Relaxed structures: Fm-3m Na2O(110) on F-43m AlP(110)

1 cell of Na2O(110) on 1 of AlP(110), with [1-10] along [1-10]; the film is strained by +0.1% and +0.1% in the plane and +0.0% along its normal. The learned potential PET-MAD placed the film on the substrate, for up to three pairs of terminations. DFT then relaxed up to 6 Å on each side of the interface, with the rest of the substrate held and the rest of the film rigid, and the same atoms of each slab alone.

The interface (10 Al, 20 Na, 10 O and 10 P atoms), relaxed in r2SCAN+rVV10:
50
Lattice="3.8633 0 0 0 5.4636 0 0 0 50.4" pbc="T T F"
P 3.858 1.223 6.788
Al 1.927 2.326 7.395
Al 3.863 0.003 8.81
P 1.93 4.099 8.905
P 0 1.342 10.803
Al 1.933 2.717 10.842
Al 0 0 12.75
P 1.932 4.098 12.75
P 0 1.366 14.682
Al 1.932 2.732 14.682
Al 0 0 16.613
P 1.932 4.098 16.613
P 0 1.366 18.545
Al 1.932 2.732 18.545
P 1.933 4.113 20.436
Al 0.001 0.013 20.51
Al 1.933 2.714 22.314
P 0.001 1.355 22.491
P 1.932 4.072 24.188
Al 0 5.344 24.419
Na 1.932 1.874 25.692
O 0.001 0.53 26.124
Na 1.932 4.75 26.659
Na 0 1.853 28.041
O 1.932 3.223 28.32
Na 0 4.47 28.395
Na 1.932 1.816 30.139
O 0 0.446 30.163
Na 1.932 4.555 30.256
Na 0 1.806 32.131
O 1.932 3.172 32.131
Na 0 4.538 32.131
O 0 0.441 34.062
Na 1.932 1.806 34.062
Na 1.932 4.538 34.062
Na 0 1.806 35.993
O 1.932 3.172 35.993
Na 0 4.538 35.993
O 0 0.441 37.924
Na 1.932 1.806 37.924
Na 1.932 4.538 37.924
Na 3.863 1.81 39.844
O 1.933 3.172 39.826
Na 0.001 4.535 39.843
O 3.863 0.441 41.84
Na 1.931 1.803 41.754
Na 1.932 4.539 41.755
O 1.933 3.172 43.575
Na 0.003 1.909 43.728
Na 0.002 4.434 43.729

The strained slab of Fm-3m Na2O(110) alone (20 Na and 10 O atoms), relaxed in r2SCAN+rVV10:
30
Lattice="3.8633 0 0 0 5.4636 0 0 0 30.72" pbc="T T F"
Na 1.932 1.66 6.659
Na 1.934 4.595 6.666
O 0 0.398 6.816
O 1.934 3.131 8.547
Na 0 1.766 8.633
Na 0.001 4.489 8.635
Na 1.93 1.76 10.543
Na 1.931 4.497 10.546
O 0 0.397 10.563
Na 0 1.76 12.463
O 1.932 3.126 12.463
Na 0 4.492 12.463
O 0 0.394 14.394
Na 1.932 1.76 14.394
Na 1.932 4.492 14.394
Na 0 1.76 16.326
O 1.932 3.126 16.326
Na 0 4.492 16.326
O 0 0.394 18.257
Na 1.932 1.76 18.257
Na 1.932 4.492 18.257
Na 3.863 1.764 20.176
O 1.933 3.126 20.158
Na 0.001 4.489 20.175
Na 1.931 1.757 22.086
Na 1.932 4.493 22.087
O 3.863 0.394 22.173
O 1.933 3.126 23.907
Na 0.003 1.862 24.06
Na 0.002 4.388 24.061
